Crystal record: SrCaBi2B2S8 (Cm)

This crystal was modelled from SrBiBS4 (C2/m; itself a constructed crystal) by replacing 50% of the Sr by Ca in an ordered pattern. Relaxed with PBEsol (GPAW) in place of PBEsol (our DFT code), this cell has proportions that differ by 3%, so its geometry is uncertain.

r2SCAN: meta-GGA DFT (our DFT code), gave the structure
HSE06: hybrid DFT (our DFT code), at the r2SCAN geometry
PBEsol: plane-wave DFT (our DFT code), relaxed for itself

Computing times, on virtual CPUs of a shared AMD EPYC server
Method | k-points | One run
r2SCAN (our DFT code) | 5×5×4 | 2.8 min on 1 CPU
PBEsol (our DFT code) | 5×5×4 | 77 s on 1 CPU
mBJ (VASP) | 5×5×4 | not given
HLE17 (VASP) | 5×5×4 | not given
HSE06 (our DFT code) | 3×3×2 | 82 s on 1 CPU
PBE0 (our DFT code) | 3×3×2 | 93 s on 1 CPU
One run is the wall time to compute the 14-atom cell from scratch, at fixed geometry with those k-points, plus any analysis of its bands, orbitals and charges, which differs between methods.

Spin-orbit coupling is left out of the properties listed below, though the crystal holds Bi. The formation energy's elemental references include the S8 molecule.

The crystal is monoclinic (Cm). Its primitive cell in extended XYZ format, in Å:
14
Lattice="3.1011 1.805 6.5133 -3.1011 1.805 6.5133 0 -8.5806 -0.1523" pbc="T T T"
B 0 -5.506 1.243
B 0 0.55 11.649
S 0 -6.954 0.16
S 0 1.895 12.865
S 0 -7.055 4.321
S 0 2.026 8.474
S 1.544 -2.978 8.295
S -1.548 -1.937 4.519
S 1.548 -1.937 4.519
S -1.544 -2.978 8.295
Ca 0 -0.375 2.412
Sr 0 -4.564 10.498
Bi 0 -0.436 6.094
Bi 0 -4.545 6.776

At 0 K, r2SCAN finds a vibration that is very soft or unstable.

Property | r2SCAN | HSE06 | PBEsol
Band gap (eV) | 2.31 | 2.79 | 1.40
Formation energy (eV/atom) | −1.035 | n/a | −0.899
Volume per atom (Å³) | 24.64 | n/a | 22.56
Harmonic-mean electron mass (m_e) | n/a | n/a | 0.360
Harmonic-mean hole mass (m_e) | n/a | n/a | 0.60
Long-wavelength refractive index | 2.36 | n/a | 2.70

In r2SCAN the valence edge is mainly S p. HLE17 in the program VASP disagrees on the harmonic-mean electron mass, giving 0.593 m_e. Local-orbital rev-vdW-DF2 in the program CP2K has no result, as it relaxes the crystal to another structure.